Relaxed structures from a DFT study of a 6-layer stack of MoS2 in AbA BcB CaC AbA BcB CaC stacking; sites lettered from the bottom, anions in capitals

They can include metastable forms, forms that only their symmetry keeps from distorting, and reference structures, such as a clean host or a free molecule. Many lattices were held, and may come from another functional.

A free-standing sheet (6 Mo and 12 S atoms), relaxed in r2SCAN+rVV10:
18
Lattice="2.7463 -1.5856 0 2.7463 1.5856 0 0 0 49" pbc="T T F"
S 0 0 7.405
Mo 1.831 0 8.963
S 0 0 10.522
S 1.831 0 13.626
Mo 3.662 0 15.184
S 1.831 0 16.743
S 3.662 0 19.837
Mo 0 0 21.395
S 3.662 0 22.954
S 0 0 26.046
Mo 1.831 0 27.604
S 0 0 29.163
S 1.831 0 32.258
Mo 3.662 0 33.815
S 1.831 0 35.374
S 3.662 0 38.479
Mo 0 0 40.037
S 3.662 0 41.596

A free-standing sheet (6 Mo and 12 S atoms), relaxed in rev-vdW-DF2:
18
Lattice="2.7394 -1.5816 0 2.7394 1.5816 0 0 0 49" pbc="T T F"
S 0 0 7.531
Mo 1.826 0 9.102
S 0 0 10.674
S 1.826 0 13.69
Mo 3.653 0 15.261
S 1.826 0 16.834
S 3.653 0 19.849
Mo 0 0 21.42
S 3.653 0 22.993
S 0 0 26.008
Mo 1.826 0 27.579
S 0 0 29.151
S 1.826 0 32.167
Mo 3.653 0 33.738
S 1.826 0 35.31
S 3.653 0 38.327
Mo 0 0 39.898
S 3.653 0 41.47

A free-standing sheet (6 Mo and 12 S atoms), relaxed in optB86b-vdW:
18
Lattice="2.7376 -1.5805 0 2.7376 1.5805 0 0 0 49" pbc="T T F"
S 0 0 7.476
Mo 1.825 0 9.047
S 0 0 10.62
S 1.825 0 13.657
Mo 3.65 0 15.229
S 1.825 0 16.802
S 3.65 0 19.838
Mo 0 0 21.409
S 3.65 0 22.982
S 0 0 26.018
Mo 1.825 0 27.59
S 0 0 29.163
S 1.825 0 32.198
Mo 3.65 0 33.77
S 1.825 0 35.343
S 3.65 0 38.381
Mo 0 0 39.953
S 3.65 0 41.525

A free-standing sheet (6 Mo and 12 S atoms), relaxed in LDA:
18
Lattice="2.7023 -1.5602 0 2.7023 1.5602 0 0 0 49" pbc="T T F"
S 0 0 7.923
Mo 1.802 0 9.479
S 0 0 11.038
S 1.802 0 13.927
Mo 3.603 0 15.484
S 1.802 0 17.043
S 3.603 0 19.937
Mo 0 0 21.494
S 3.603 0 23.053
S 0 0 25.947
Mo 1.802 0 27.504
S 0 0 29.064
S 1.802 0 31.957
Mo 3.603 0 33.514
S 1.802 0 35.074
S 3.603 0 37.963
Mo 0 0 39.521
S 3.603 0 41.078
